Relaxed surfaces of TiSi7C8 (F-43m)

Miller indices refer to the conventional cell with roughly a = 8.8 Å. A slab's termination, or an adsorbate's site, needn't be the most stable one. Unless it was free, the lattice is the bulk crystal's, which may come from another functional.

A (110) slab (32 C, 28 Si and 4 Ti atoms), relaxed in r2SCAN+rVV10 with the first 32 atoms held:
64
Lattice="6.2217 0 0 0 8.7988 0 0 0 25.6558" pbc="T T F"
Si 3.111 0 10.461
C 1.555 1.1 10.461
C 4.666 1.1 10.461
Si 0 4.401 10.461
Ti 3.111 4.399 10.461
C 1.488 5.547 10.461
C 4.734 5.547 10.461
Si 0 8.797 10.461
C 0 7.651 11.948
Si 1.557 2.2 12.018
Si 4.665 2.2 12.018
C 0 3.3 12.016
Si 1.554 6.599 12.015
Si 4.668 6.599 12.015
C 3.111 7.699 12.016
C 3.111 3.252 12.084
Ti 0 0 13.572
Si 3.111 0.002 13.572
C 1.623 1.148 13.572
C 4.598 1.148 13.572
Si 0 4.399 13.572
Si 3.111 4.398 13.572
C 1.555 5.499 13.572
C 4.666 5.499 13.572
Si 1.557 2.2 15.126
Si 4.665 2.2 15.126
C 0 3.3 15.127
C 3.111 3.252 15.059
Si 1.554 6.599 15.128
Si 4.668 6.599 15.128
C 3.111 7.699 15.127
C 0 7.651 15.195
Ti 0 8.612 7.117
C 1.531 0.952 7.41
C 4.691 0.952 7.41
C 1.544 5.519 7.392
C 4.678 5.519 7.392
Si 3.111 0.168 7.638
Si 0 4.644 7.627
Si 3.111 4.649 7.608
C 3.111 3.206 8.726
Si 1.536 2.148 8.822
Si 4.685 2.148 8.822
C 0 3.263 8.861
Si 1.533 6.632 8.898
Si 4.689 6.632 8.898
C 0 7.689 8.946
C 3.111 7.654 8.932
C 1.554 1.045 16.668
C 4.668 1.045 16.668
Si 0 4.373 16.734
C 1.474 5.523 16.717
C 4.748 5.523 16.717
Si 0 8.788 16.724
Si 3.111 8.787 16.704
Ti 3.111 4.39 16.823
Si 1.542 2.331 17.992
Si 4.68 2.331 17.992
Si 1.536 6.854 17.984
Si 4.686 6.854 17.984
C 0 3.209 18.173
C 3.111 7.659 18.175
C 3.111 3.083 18.331
C 0 7.724 18.262

A (110) slab (32 C, 28 Si and 4 Ti atoms), relaxed in r2SCAN+rVV10:
64
Lattice="6.2217 0 0 0 8.7988 0 0 0 27.1436" pbc="T T F"
C 0 3.236 7.507
C 3.111 3.244 7.453
Si 1.554 2.407 7.646
Si 4.667 2.407 7.646
Si 3.111 4.64 8.72
Ti 0 8.256 8.721
C 1.531 0.901 8.763
C 4.69 0.901 8.763
Si 0 4.565 8.825
C 1.532 5.6 8.931
C 4.689 5.6 8.931
Si 3.111 0.074 9.145
C 3.111 3.196 10.318
C 0 3.297 10.435
Si 1.539 2.194 10.455
Si 4.683 2.194 10.455
Si 1.562 6.578 10.46
Si 4.66 6.578 10.46
C 0 7.712 10.546
C 3.111 7.687 10.529
Ti 3.111 4.401 11.92
C 1.556 1.095 12.009
C 4.665 1.095 12.009
Si 0 4.394 11.998
C 1.477 5.563 12.038
C 4.745 5.563 12.038
Si 0 0.018 12.05
Si 3.111 0.007 12.064
C 0 7.684 13.549
Si 1.564 2.215 13.558
Si 4.658 2.215 13.558
C 0 3.299 13.555
C 3.111 3.285 13.595
Si 1.547 6.614 13.585
Si 4.674 6.614 13.585
C 3.111 7.698 13.588
C 1.634 1.164 15.106
C 4.587 1.164 15.106
Si 0 4.407 15.079
Si 3.111 4.417 15.093
C 1.554 5.495 15.135
C 4.667 5.495 15.135
Si 3.111 8.793 15.145
Ti 0 0.002 15.223
C 0 3.287 16.614
C 3.111 3.312 16.597
Si 1.549 2.178 16.684
Si 4.673 2.178 16.684
Si 1.572 6.594 16.688
Si 4.65 6.594 16.688
C 3.111 7.696 16.708
C 0 7.595 16.825
Si 0 4.474 17.999
C 1.579 1.201 18.213
C 4.643 1.201 18.213
Si 3.111 0.166 18.319
Si 0 0.241 18.423
Ti 3.111 3.856 18.423
C 1.579 5.301 18.381
C 4.642 5.301 18.381
Si 1.556 6.807 19.497
Si 4.665 6.807 19.497
C 3.111 7.635 19.637
C 0 7.644 19.69

A (110) slab (48 C, 42 Si and 6 Ti atoms), relaxed in r2SCAN+rVV10 with the first 32 atoms held:
96
Lattice="6.2217 0 0 0 8.7988 0 0 0 31.8775" pbc="T T F"
Ti 0 0 13.572
Si 3.111 0.002 13.572
C 1.623 1.148 13.572
C 4.598 1.148 13.572
Si 0 4.399 13.572
Si 3.111 4.398 13.572
C 1.555 5.499 13.572
C 4.666 5.499 13.572
Si 1.557 2.2 15.126
Si 4.665 2.2 15.126
C 0 3.3 15.127
C 3.111 3.252 15.059
Si 1.554 6.599 15.128
Si 4.668 6.599 15.128
C 3.111 7.699 15.127
C 0 7.651 15.195
Si 3.111 0 16.683
C 1.555 1.1 16.683
C 4.666 1.1 16.683
Si 0 4.401 16.683
Ti 3.111 4.399 16.683
C 1.488 5.547 16.683
C 4.734 5.547 16.683
Si 0 8.797 16.683
Si 1.557 2.2 18.239
Si 4.665 2.2 18.239
C 0 3.3 18.238
Si 1.554 6.599 18.237
Si 4.668 6.599 18.237
C 0 7.651 18.17
C 3.111 7.699 18.238
C 3.111 3.252 18.306
Ti 0 8.575 7.114
C 1.528 0.919 7.404
C 4.694 0.919 7.404
C 1.544 5.529 7.396
C 4.678 5.529 7.396
Si 3.111 0.142 7.649
Si 0 4.652 7.631
Si 3.111 4.654 7.583
C 3.111 3.187 8.665
Si 1.535 2.139 8.792
Si 4.687 2.139 8.792
C 0 3.259 8.852
Si 1.538 6.622 8.921
Si 4.684 6.622 8.921
C 0 7.672 8.955
C 3.111 7.652 8.965
Si 0 0.008 10.436
C 1.557 1.117 10.447
C 4.665 1.117 10.447
Ti 3.111 4.345 10.411
Si 3.111 0.017 10.497
Si 0 4.391 10.483
C 1.5 5.527 10.48
C 4.722 5.527 10.48
C 0 7.653 11.941
Si 1.556 2.194 12.008
Si 4.666 2.194 12.008
C 0 3.288 12.02
Si 1.552 6.595 12.02
Si 4.669 6.595 12.02
C 3.111 7.696 12.027
C 3.111 3.257 12.071
Ti 0 0.001 19.802
C 1.629 1.151 19.792
C 4.593 1.151 19.792
Si 0 4.392 19.791
Si 3.111 4.388 19.819
C 1.555 5.487 19.79
C 4.666 5.487 19.79
Si 3.111 8.796 19.787
Si 1.564 2.219 21.33
Si 4.658 2.219 21.33
C 0 3.308 21.341
Si 1.556 6.587 21.329
Si 4.665 6.587 21.329
C 3.111 7.688 21.325
C 3.111 3.296 21.356
C 0 7.633 21.413
C 1.555 1.046 22.866
C 4.667 1.046 22.866
C 1.469 5.527 22.935
C 4.752 5.527 22.935
Si 0 8.793 22.927
Si 3.111 8.786 22.901
Si 0 4.372 22.953
Ti 3.111 4.414 23.107
Si 1.542 2.317 24.207
Si 4.679 2.317 24.207
Si 1.532 6.867 24.192
Si 4.689 6.867 24.192
C 0 3.2 24.386
C 3.111 7.664 24.38
C 0 7.741 24.474
C 3.111 3.06 24.574
